Relaxed point defects in TaGe (P213)

Each is one defect in a periodic cell, named by the atoms that it adds and removes. Nearby atoms may have rearranged, and its site needn't be the most stable one. Unless it was free, the lattice is the bulk crystal's, which may come from another functional.

One interstitial Cl atom (ClGe32Ta32), relaxed in r2SCAN with the lattice free:
65
Lattice="10.2888 0.0117 -0.0117 0.0117 10.2888 0.0117 -0.0117 0.0117 10.2888" pbc="T T T"
Ge 3.145 4.67 0.435
Ta 0.597 0.535 0.528
Ta 5.705 0.577 0.549
Ge 8.226 4.644 0.504
Ge 8.157 9.724 0.477
Ge 3.097 9.824 0.512
Ta 0.576 5.679 0.571
Ta 5.738 5.707 0.588
Ge 2.043 2.465 1.651
Ta 4.575 3.161 2.041
Ta 9.712 3.157 1.99
Ge 2.107 7.144 2.039
Ta 4.592 8.269 1.986
Ta 9.762 8.294 1.986
Ge 7.16 2.104 2.077
Ge 7.24 7.22 2.079
Ge 9.361 0.537 2.67
Ge 4.617 0.498 3.026
Ge 9.798 5.709 3.043
Ta 7.178 4.588 3.143
Ge 4.677 5.664 3.092
Ta 2.109 9.5 3.148
Ta 7.044 9.676 3.147
Ta 2.033 4.619 3.176
Cl 1.291 1.277 3.87
Ta 8.238 1.983 4.6
Ge 0.103 3.496 4.622
Ta 3.107 7.143 4.567
Ta 8.271 7.164 4.57
Ta 3.357 2.011 4.676
Ge 5.714 3.12 4.674
Ge 0.459 8.241 4.661
Ge 5.625 8.202 4.68
Ge 8.222 9.784 5.612
Ta 5.714 0.592 5.674
Ge 3.033 4.647 5.664
Ge 8.187 4.724 5.712
Ta 5.702 5.734 5.739
Ge 3.123 9.746 5.702
Ta 0.568 5.825 5.772
Ta 0.558 0.471 5.936
Ta 9.696 3.119 7.142
Ge 2.071 2.121 7.196
Ge 7.194 2.067 7.244
Ta 4.588 3.173 7.159
Ge 2.101 7.244 7.246
Ge 7.222 7.226 7.223
Ta 4.61 8.26 7.188
Ta 9.696 8.289 7.167
Ge 4.656 0.479 8.192
Ge 4.645 5.648 8.222
Ge 9.789 5.641 8.217
Ge 9.737 0.485 8.281
Ta 1.992 4.598 8.284
Ta 7.151 4.571 8.305
Ta 7.135 9.709 8.28
Ta 1.989 9.762 8.305
Ta 3.182 2.013 9.611
Ta 8.27 2.016 9.745
Ge 0.464 3.071 9.739
Ta 8.299 7.143 9.729
Ta 3.16 7.168 9.714
Ge 5.638 3.08 9.807
Ge 0.514 8.192 9.784
Ge 5.644 8.225 9.8
